Relaxed surfaces of HgSi2O4 (R-3m)

Miller indices refer to the conventional cell with roughly a = 13.6 Å, c = 14.8 Å. A slab's termination, or an adsorbate's site, needn't be the most stable one. Unless it was free, the lattice is the bulk crystal's, which may come from another functional.

A (0001) slab (18 Hg, 72 O and 36 Si atoms), relaxed in r2SCAN with the first 51 atoms held:
126
Lattice="13.6643 0 0 6.8321 11.8336 0 0 0 28.136" pbc="T T F"
Hg 1.696 0.979 11.308
Hg 11.969 0.979 11.308
Hg 6.832 9.876 11.308
Si 12.119 5.208 11.949
Si 15.21 5.208 11.949
Si 10.569 7.891 11.949
Si 16.759 7.891 11.949
Si 12.115 10.568 11.949
Si 15.214 10.568 11.949
O 11.656 6.73 12.235
O 15.672 6.73 12.235
O 13.664 10.208 12.235
O 13.664 5.048 12.358
O 11.204 9.31 12.358
O 16.125 9.31 12.358
O 4.83 0 12.829
O 8.834 0 12.829
O 2.415 4.183 12.829
O 11.249 4.183 12.829
O 4.417 7.65 12.829
O 9.247 7.65 12.829
O 4.371 2.524 13.3
O 9.293 2.524 13.3
O 6.832 6.786 13.3
O 6.832 1.626 13.423
O 4.824 5.104 13.423
O 8.84 5.104 13.423
Si 5.283 1.265 13.709
Si 8.382 1.265 13.709
Si 3.737 3.942 13.709
Si 9.927 3.942 13.709
Si 5.286 6.626 13.709
Si 8.378 6.626 13.709
Hg 13.664 1.958 14.35
Hg 8.528 10.855 14.35
Hg 18.801 10.855 14.35
O 5.08 0.91 15.269
O 8.584 0.91 15.269
O 3.328 3.945 15.269
O 10.336 3.945 15.269
O 5.08 6.979 15.269
O 8.584 6.979 15.269
Hg 13.664 5.931 16.187
Hg 11.969 8.868 16.187
Hg 15.36 8.868 16.187
Si 5.286 1.263 16.828
Si 8.378 1.263 16.828
Si 3.737 3.947 16.828
Si 9.927 3.947 16.828
Si 5.283 6.624 16.828
Si 8.382 6.624 16.828
O 2.184 1.261 7.543
O 11.48 1.261 7.543
O 6.832 9.312 7.543
Si 12.555 2.463 7.749
Si 14.773 2.463 7.749
Si 8.411 9.642 7.749
Si 18.918 9.642 7.749
Si 9.52 11.562 7.749
Si 17.809 11.562 7.749
O 11.751 3.866 7.962
O 15.578 3.866 7.962
O 9.223 8.244 7.962
O 18.105 8.244 7.962
O 11.137 11.558 7.962
O 16.192 11.558 7.962
O 11.156 6.441 8.361
O 16.173 6.441 8.361
O 13.664 10.785 8.361
O 13.664 5.623 8.54
O 11.702 9.022 8.54
O 15.627 9.022 8.54
Si 12.115 5.214 8.812
Si 15.213 5.214 8.812
Si 10.573 7.885 8.812
Si 16.756 7.885 8.812
Si 12.122 10.568 8.812
Si 15.207 10.568 8.812
O 13.664 2.216 8.983
O 8.751 10.726 8.983
O 18.578 10.726 8.983
Hg 5.116 2.953 9.946
Hg 8.549 2.953 9.946
Hg 6.832 5.927 9.946
O 11.906 4.89 10.378
O 15.422 4.89 10.378
O 10.188 7.866 10.378
O 17.141 7.866 10.378
O 11.946 10.911 10.378
O 15.383 10.911 10.378
O 4.946 2.856 17.069
O 8.718 2.856 17.069
O 6.832 6.122 17.069
O 6.832 0.989 17.305
O 4.272 5.422 17.305
O 9.392 5.422 17.305
O 4.191 0.334 17.578
O 9.474 0.334 17.578
O 2.385 3.462 17.578
O 11.28 3.462 17.578
O 5.026 8.037 17.578
O 8.638 8.037 17.578
O 13.664 2.832 18.944
O 9.284 10.418 18.944
O 18.044 10.418 18.944
Si 3.39 0.021 19.002
Si 10.274 0.021 19.002
Si 1.714 2.925 19.002
Si 11.951 2.925 19.002
Si 5.156 8.887 19.002
Si 8.509 8.887 19.002
O 2.387 1.378 19.242
O 11.278 1.378 19.242
O 6.832 9.078 19.242
Hg 10.317 5.957 19.871
Hg 17.012 5.957 19.871
Hg 13.664 11.754 19.871
O 11.435 4.11 20.036
O 15.894 4.11 20.036
O 9.277 7.848 20.036
O 18.052 7.848 20.036
O 11.506 11.709 20.036
O 15.822 11.709 20.036
Hg 6.832 2.113 21.849
Hg 5.246 4.86 21.849
Hg 8.418 4.86 21.849
